Relaxed surfaces of TaHf3C4 (Pm-3m)

Miller indices refer to the conventional cell with roughly a = 4.6 Å. A slab's termination, or an adsorbate's site, needn't be the most stable one. Unless it was free, the lattice is the bulk crystal's, which may come from another functional.

A (100) slab (8 C, 6 Hf and 2 Ta atoms), relaxed in r2SCAN with the first 8 atoms held:
16
Lattice="4.5893 0 0 0 4.5893 0 0 0 21.8839" pbc="T T F"
C 2.295 0 6.229
C 0 2.295 6.229
Hf 2.295 2.295 6.299
Ta 0 0 6.429
C 0 0 8.545
Hf 2.295 0 8.545
Hf 0 2.295 8.545
C 2.295 2.295 8.545
Ta 0 0 10.805
C 2.295 0 10.844
C 0 2.295 10.844
Hf 2.295 2.295 10.824
Hf 2.295 0 13.049
Hf 0 2.295 13.049
C 0 0 13.09
C 2.295 2.295 13.13

A (100) slab (8 C, 6 Hf and 2 Ta atoms), relaxed in r2SCAN with the first 8 atoms held:
16
Lattice="4.5893 0 0 0 4.5893 0 0 0 21.8839" pbc="T T F"
C 2.295 2.295 6.239
C 0 0 6.287
Hf 2.295 0 6.329
Hf 0 2.295 6.329
Ta 0 0 8.545
C 2.295 0 8.545
C 0 2.295 8.545
Hf 2.295 2.295 8.545
Hf 2.295 0 10.812
Hf 0 2.295 10.812
C 0 0 10.863
C 2.295 2.295 10.865
Ta 0 0 12.956
C 2.295 0 13.15
C 0 2.295 13.15
Hf 2.295 2.295 13.083

A (100) slab with H added as an adsorbate (16 C, 1 H, 12 Hf and 4 Ta atoms), relaxed in r2SCAN with the first 16 atoms held:
33
Lattice="4.5893 4.5893 0 -4.5893 4.5893 0 0 0 21.8839" pbc="T T F"
C 0 2.295 6.229
C -2.295 4.589 6.229
C 2.295 4.589 6.229
C 0 6.884 6.229
Hf -2.295 2.295 6.299
Hf 2.295 2.295 6.299
Ta 0 0 6.429
Ta 0 4.589 6.429
C 0 0 8.545
C -2.295 2.295 8.545
Hf 0 2.295 8.545
C 2.295 2.295 8.545
Hf -2.295 4.589 8.545
C 0 4.589 8.545
Hf 2.295 4.589 8.545
Hf 0 6.884 8.545
Ta 0 0 10.792
Hf -2.294 2.294 10.807
Hf 2.294 2.295 10.785
Ta -0.001 4.59 10.792
C -0.004 2.295 10.852
C -2.295 4.585 10.853
C 2.294 4.594 10.852
C 0.004 6.884 10.853
Hf 0.037 2.296 13.028
Hf -2.296 4.629 13.029
Hf 2.293 4.552 13.028
Hf -0.039 6.885 13.029
C -0.002 0.002 13.111
C 2.293 2.296 13.135
C -0.002 4.591 13.111
C -2.296 2.296 13.184
H -2.265 2.265 14.305

A (100) slab with H added as an adsorbate (16 C, 1 H, 12 Hf and 4 Ta atoms), relaxed in r2SCAN with the first 16 atoms held:
33
Lattice="4.5893 4.5893 0 -4.5893 4.5893 0 0 0 21.8839" pbc="T T F"
C -2.295 2.295 6.239
C 2.295 2.295 6.239
C 0 0 6.287
Hf 0 2.295 6.329
Hf -2.295 4.589 6.329
C 0 4.589 6.287
Hf 2.295 4.589 6.329
Hf 0 6.884 6.329
Ta 0 0 8.545
Hf -2.295 2.295 8.545
C 0 2.295 8.545
Hf 2.295 2.295 8.545
C -2.295 4.589 8.545
Ta 0 4.589 8.545
C 2.295 4.589 8.545
C 0 6.884 8.545
Hf 0 2.294 10.806
Hf -2.295 4.589 10.819
Hf 2.295 4.589 10.788
Hf 0 6.884 10.806
C -2.295 2.304 10.869
C -4.586 4.589 10.858
C -0.003 4.589 10.858
C -2.295 6.875 10.869
Ta 0.081 4.59 12.935
Ta 4.509 4.59 12.935
C 0 2.291 13.147
Hf 2.295 2.31 13.053
C 2.295 4.587 13.147
C 0 6.88 13.147
Hf 2.295 6.865 13.054
C -2.295 4.587 13.208
H -2.295 4.615 14.328
